Relaxed surfaces of PbLuDy2B (P4/mmm)

Miller indices refer to the conventional cell with roughly a = 5.0 Å, c = 4.9 Å. A slab's termination, or an adsorbate's site, needn't be the most stable one. Unless it was free, the lattice is the bulk crystal's, which may come from another functional.

A (100) slab (3 B, 6 Dy, 3 Lu and 3 Pb atoms), relaxed in r2SCAN with the first 5 atoms held:
15
Lattice="4.8991 0 0 0 5.0169 0 0 0 27.8821" pbc="T T F"
Pb 0 0 12.687
Dy 2.45 2.508 12.687
Dy 2.45 0 15.195
Lu 0 2.508 15.195
B 2.45 2.508 15.195
Dy 2.45 2.508 7.669
Pb 0 0 7.946
Lu 0 2.508 10.107
B 2.45 2.508 10.132
Dy 2.45 0 10.163
Pb 0 0 17.737
Dy 2.45 2.508 17.738
Lu 0 2.508 20.138
B 2.45 2.508 20.21
Dy 2.45 0 20.297

A (001) slab (3 B, 6 Dy, 3 Lu and 3 Pb atoms), relaxed in r2SCAN with the first 5 atoms held:
15
Lattice="5.0169 0 0 0 5.0169 0 0 0 27.5877" pbc="T T F"
Pb 0 0 12.569
Lu 2.508 2.508 12.569
Dy 2.508 0 15.019
Dy 0 2.508 15.019
B 2.508 2.508 15.019
Lu 2.508 2.508 7.688
Pb 0 0 7.888
Dy 2.508 0 10.071
Dy 0 2.508 10.071
B 2.508 2.508 10.083
Pb 0 0 17.516
Lu 2.508 2.508 17.492
Dy 2.508 0 19.903
Dy 0 2.508 19.903
B 2.508 2.508 19.887

A (110) slab (4 B, 8 Dy, 4 Lu and 4 Pb atoms), relaxed in r2SCAN:
20
Lattice="4.8991 0 0 0 7.0949 0 0 0 29.5298" pbc="T T F"
Dy 2.45 2.18 8.132
B 2.45 0.141 9.352
Lu 0 7.049 9.448
Pb 0 3.366 9.704
Dy 2.45 5.1 10.96
Dy 2.45 1.551 11.413
Lu 0 3.522 13.02
B 2.45 3.568 12.998
Pb 0 7.057 13
Dy 2.45 5.48 14.589
Dy 2.45 1.932 14.94
B 2.45 0.02 16.532
Pb 0 3.51 16.53
Lu 0 7.07 16.51
Dy 2.45 5.098 18.116
Dy 2.45 1.553 18.57
Pb 0 6.914 19.826
Lu 0 3.502 20.082
B 2.45 3.689 20.178
Dy 2.45 5.727 21.397

A (101) slab (8 B, 16 Dy, 8 Lu and 8 Pb atoms), relaxed in r2SCAN:
40
Lattice="7.0121 0 0 0 10.0337 0 0 0 29.3603" pbc="T T F"
Dy 5.923 7.525 8.145
Lu 1.141 2.508 8.242
Dy 3.51 0 9.337
B 3.243 2.508 9.337
Dy 3.51 5.017 9.337
B 3.807 7.525 9.297
Pb 6.986 0.015 9.638
Pb 6.986 5.002 9.638
Lu 5.32 2.508 10.992
Dy 1.691 7.525 11.039
Lu 5.142 7.525 11.293
Dy 1.853 2.508 11.365
B 6.878 2.508 12.947
Pb 3.439 5.055 12.903
B 6.991 7.525 12.938
Pb 3.439 9.996 12.903
Dy 6.935 0 12.962
Dy 6.935 5.017 12.962
Dy 5.022 2.508 14.591
Lu 1.766 7.525 14.563
Lu 1.49 2.508 14.798
Dy 5.247 7.525 14.77
Dy 3.333 0 16.398
B 3.278 2.508 16.423
Dy 3.333 5.017 16.398
B 3.39 7.525 16.413
Pb 6.829 0.038 16.457
Pb 6.829 4.979 16.457
Dy 1.403 7.525 17.996
Lu 5.127 2.508 18.067
Dy 1.565 2.508 18.321
Lu 4.948 7.525 18.368
Pb 3.282 5.032 19.722
Pb 3.282 10.019 19.722
Dy 6.759 0 20.023
Dy 6.759 5.017 20.023
B 0.013 7.525 20.023
B 6.462 2.508 20.063
Lu 2.116 7.525 21.119
Dy 4.346 2.508 21.215
